Relaxed surfaces of TiPd2 (I4/mmm)

Miller indices refer to the conventional cell with roughly a = 3.2 Å, c = 8.6 Å. A slab's termination, or an adsorbate's site, needn't be the most stable one. Unless it was free, the lattice is the bulk crystal's, which may come from another functional.

A (001) slab (8 Pd and 4 Ti atoms), relaxed in PBEsol:
12
Lattice="3.2262 0 0 0 3.2262 0 0 0 30.2963" pbc="T T F"
Pd 0 0 7.362
Ti 1.613 1.613 8.772
Pd 0 0 10.089
Pd 1.613 1.613 11.644
Ti 0 0 13.01
Pd 1.613 1.613 14.354
Pd 0 0 15.942
Ti 1.613 1.613 17.286
Pd 0 0 18.652
Pd 1.613 1.613 20.207
Ti 0 0 21.525
Pd 1.613 1.613 22.934

A (110) slab (14 Pd and 7 Ti atoms), relaxed in PBEsol:
21
Lattice="4.5626 0 0 -2.2813 4.2963 0 0 0 28.3878" pbc="T T F"
Ti 0 0 7.425
Pd 2.281 1.343 7.424
Pd 0 2.953 7.424
Ti 2.281 0 9.633
Pd 0 1.343 9.612
Pd 2.281 2.954 9.612
Ti 0 0 11.92
Pd 2.281 1.356 11.906
Pd 0 2.94 11.906
Ti 2.281 0 14.194
Pd 0 1.356 14.194
Pd 2.281 2.94 14.194
Ti 0 0 16.468
Pd 2.281 1.356 16.482
Pd 0 2.94 16.482
Ti 2.281 0 18.755
Pd 0 1.343 18.776
Pd 2.281 2.954 18.776
Ti 0 0 20.963
Pd 2.281 1.343 20.964
Pd 0 2.953 20.964

A (112) slab (16 Pd and 8 Ti atoms), relaxed in PBEsol:
24
Lattice="4.5626 0 0 0 4.8644 0 0 0 30.0738" pbc="T T F"
Pd 0 2.684 7.577
Ti 2.281 4.069 8.002
Pd 0 0.232 8.798
Pd 2.281 1.745 9.096
Ti 0 2.792 10.074
Pd 2.281 4.135 10.47
Pd 0 0.446 11.528
Ti 2.281 1.774 11.911
Pd 0 2.843 12.803
Pd 2.281 4.365 13.219
Ti 0 0.568 14.116
Pd 2.281 1.896 14.506
Pd 0 3.068 15.568
Ti 2.281 4.397 15.958
Pd 0 0.599 16.855
Pd 2.281 2.121 17.271
Ti 0 3.19 18.163
Pd 2.281 4.518 18.546
Pd 0 0.83 19.604
Ti 2.281 2.172 20
Pd 0 3.22 20.977
Pd 2.281 4.733 21.276
Ti 0 0.895 22.071
Pd 2.281 2.281 22.497

A (103) slab (14 Pd and 7 Ti atoms), relaxed in PBEsol:
21
Lattice="3.2262 0 0 -1.6131 6.4713 0 0 0 27.6686" pbc="T T F"
Pd 0 3.737 7.327
Pd 1.613 6.058 7.508
Ti 1.613 1.766 7.573
Pd 0 1.437 9.519
Pd 1.613 3.686 9.554
Ti 0 5.766 9.584
Pd 1.613 5.412 11.636
Pd 1.613 1.192 11.745
Ti 0 3.312 11.685
Ti 0 0.879 13.834
Pd 1.613 2.986 13.768
Pd 0 5.244 13.9
Pd 1.613 0.567 15.924
Pd 0 2.818 16.033
Ti 1.613 4.918 15.984
Pd 0 0.322 18.149
Ti 1.613 2.464 18.084
Pd 0 4.544 18.115
Ti 0 6.464 20.096
Pd 0 2.172 20.161
Pd 1.613 4.492 20.342
